Relaxed structures: Ti3Ta2Ge3

One point defect at a time was put into Ti3Ta2Ge3: Ti vacancy; Ge vacancy. The perfect cell has 32 atoms. Its lattice was held, and the atoms relaxed.

Ti3Ta2Ge3 (P63/mcm), relaxed in r2SCAN:
{"group": "P6_3/mcm", "cell": {"a": 7.62, "c": 5.304}, "sites": [["Ge", "6g", 0, 0.3809, 0.75], ["Ta", "4d", "1/3", "2/3", 0], ["Ti", "6g", 0, 0.2606, 0.25]]}

Ti3Ta2Ge3 (P63/mcm), relaxed in PBEsol:
{"group": "P6_3/mcm", "cell": {"a": 7.572, "c": 5.276}, "sites": [["Ge", "6g", 0, 0.3816, 0.75], ["Ta", "4d", "1/3", "2/3", 0], ["Ti", "6g", 0, 0.2599, 0.25]]}

A neutral Ti vacancy in Ti3Ta2Ge3 (P63/mcm), 32-atom cell, relaxed in r2SCAN:
{"group": "Amm2", "cell": {"a": 10.608, "b": 13.198, "c": 7.62}, "sites": [["Ge", "2a", 0, 0, 0.6188], ["Ge", "2b", 0.5, 0, 0.6078], ["Ge", "4c", 0.2533, 0, 0.3808], ["Ge", "4d", 0, 0.1911, 0.1914], ["Ge", "4e", 0.5, 0.1792, 0.1929], ["Ge", "8f", 0.2493, 0.1903, 0.8095], ["Ta", "8f", 0.1246, 0.1663, 0.4996], ["Ta", "8f", 0.3751, 0.1689, 0.5027], ["Ti", "2a", 0, 0, 0.2624], ["Ti", "4c", 0.2532, 0, 0.739], ["Ti", "4d", 0, 0.1299, 0.8711], ["Ti", "4e", 0.5, 0.13, 0.8638], ["Ti", "8f", 0.2477, 0.1294, 0.1314]]}

A neutral Ti vacancy in Ti3Ta2Ge3 (P63/mcm), 32-atom cell, relaxed in PBEsol:
{"group": "Amm2", "cell": {"a": 10.552, "b": 13.115, "c": 7.572}, "sites": [["Ge", "2a", 0, 0, 0.3819], ["Ge", "2b", 0.5, 0, 0.3942], ["Ge", "4c", 0.2548, 0, 0.6185], ["Ge", "4d", 0, 0.1915, 0.8081], ["Ge", "4e", 0.5, 0.1788, 0.8067], ["Ge", "8f", 0.2491, 0.1906, 0.1907], ["Ta", "8f", 0.1248, 0.1661, 0.5002], ["Ta", "8f", 0.3752, 0.1696, 0.4968], ["Ti", "2a", 0, 0, 0.7384], ["Ti", "4c", 0.2528, 0, 0.2605], ["Ti", "4d", 0, 0.1295, 0.1283], ["Ti", "4e", 0.5, 0.1293, 0.1364], ["Ti", "8f", 0.2468, 0.1291, 0.8694]]}

A neutral Ge vacancy in Ti3Ta2Ge3 (P63/mcm), 32-atom cell, relaxed in r2SCAN:
{"group": "Amm2", "cell": {"a": 10.608, "b": 13.198, "c": 7.62}, "sites": [["Ge", "2a", 0, 0, 0.6188], ["Ge", "4c", 0.2534, 0, 0.3854], ["Ge", "4d", 0, 0.1908, 0.1912], ["Ge", "4e", 0.5, 0.186, 0.1841], ["Ge", "8f", 0.2508, 0.1901, 0.8089], ["Ta", "8f", 0.1249, 0.167, 0.5002], ["Ta", "8f", 0.3759, 0.1677, 0.5001], ["Ti", "2a", 0, 0, 0.2611], ["Ti", "2b", 0.5, 0, 0.2964], ["Ti", "4c", 0.2489, 0, 0.7381], ["Ti", "4d", 0, 0.1303, 0.8701], ["Ti", "4e", 0.5, 0.1236, 0.856], ["Ti", "8f", 0.2473, 0.1302, 0.1297]]}

A neutral Ge vacancy in Ti3Ta2Ge3 (P63/mcm), 32-atom cell, relaxed in PBEsol:
{"group": "Amm2", "cell": {"a": 10.552, "b": 13.115, "c": 7.572}, "sites": [["Ge", "2a", 0, 0, 0.3823], ["Ge", "4c", 0.2525, 0, 0.6149], ["Ge", "4d", 0, 0.1911, 0.8084], ["Ge", "4e", 0.5, 0.1876, 0.8155], ["Ge", "8f", 0.2515, 0.1907, 0.1909], ["Ta", "8f", 0.1252, 0.167, 0.4995], ["Ta", "8f", 0.3761, 0.1658, 0.4994], ["Ti", "2a", 0, 0, 0.7401], ["Ti", "2b", 0.5, 0, 0.7131], ["Ti", "4c", 0.2463, 0, 0.2593], ["Ti", "4d", 0, 0.13, 0.1297], ["Ti", "4e", 0.5, 0.1238, 0.1428], ["Ti", "8f", 0.2477, 0.1298, 0.8706]]}
